Relaxed point defects in BaPdS (Cmcm)

Each is one defect in a periodic cell, named by the atoms that it adds and removes. Nearby atoms may have rearranged, and its site needn't be the most stable one. Unless it was free, the lattice is the bulk crystal's, which may come from another functional.

One S vacancy (Ba24Pd24S23), relaxed in r2SCAN:
71
Lattice="6.1981 -8.0178 0 -12.3962 0 0 0 0 -18.5005" pbc="T T T"
Pd 0 -8.003 -18.488
Pd -9.235 -4.053 -18.462
Pd -3.161 -4.053 -18.462
Pd -6.198 -7.89 -18.302
Ba -3.143 -6.855 -16.959
Ba 3.143 -6.855 -16.959
S 0 -6.192 -16.959
Ba -6.198 -2.71 -16.959
Ba 0 -2.69 -16.959
S -9.281 -2.225 -16.959
S -3.116 -2.225 -16.959
Pd -6.198 -7.89 -15.616
Pd -9.235 -4.053 -15.456
Pd -3.161 -4.053 -15.456
Pd 0 -8.003 -15.429
Ba -6.198 -5.304 -13.956
S -3.097 -5.822 -13.886
S 3.097 -5.822 -13.886
Ba 0 -5.204 -13.891
S -6.198 -1.784 -13.882
S 0 -1.733 -13.911
Ba -9.304 -1.226 -13.879
Ba -3.093 -1.226 -13.879
Pd -3.096 -4.02 -12.35
Pd 3.096 -4.02 -12.35
Pd 0 -8.008 -12.339
Pd 0 0 -12.325
Ba -3.099 -6.804 -10.797
Ba 3.099 -6.804 -10.797
S -6.198 -6.189 -10.821
S 0 -6.219 -10.792
Ba -6.198 -2.808 -10.819
Ba 0 -2.792 -10.807
S -9.299 -2.23 -10.799
S -3.097 -2.23 -10.799
Pd -6.198 -8.012 -9.294
Pd -6.198 -0.007 -9.255
Pd -3.097 -4.014 -9.243
Pd 3.097 -4.014 -9.243
S -3.101 -5.819 -7.709
S 3.101 -5.819 -7.709
Ba -6.198 -5.229 -7.709
Ba 0 -5.23 -7.709
S -6.198 -1.803 -7.709
S 0 -1.751 -7.709
Ba -9.291 -1.223 -7.709
Ba -3.105 -1.223 -7.709
Pd -3.097 -4.014 -6.174
Pd 3.097 -4.014 -6.174
Pd -6.198 -0.007 -6.162
Pd -6.198 -8.012 -6.123
Ba -3.099 -6.804 -4.62
Ba 3.099 -6.804 -4.62
S -6.198 -6.189 -4.597
S 0 -6.219 -4.625
Ba -6.198 -2.808 -4.598
Ba 0 -2.792 -4.61
S -9.299 -2.23 -4.618
S -3.097 -2.23 -4.618
Pd 0 -8.008 -3.078
Pd -3.096 -4.02 -3.067
Pd 3.096 -4.02 -3.067
Pd 0 0 -3.092
S -3.097 -5.822 -1.531
S 3.097 -5.822 -1.531
Ba -6.198 -5.304 -1.461
Ba 0 -5.204 -1.526
S -6.198 -1.784 -1.535
S 0 -1.733 -1.506
Ba -9.304 -1.226 -1.538
Ba -3.093 -1.226 -1.538
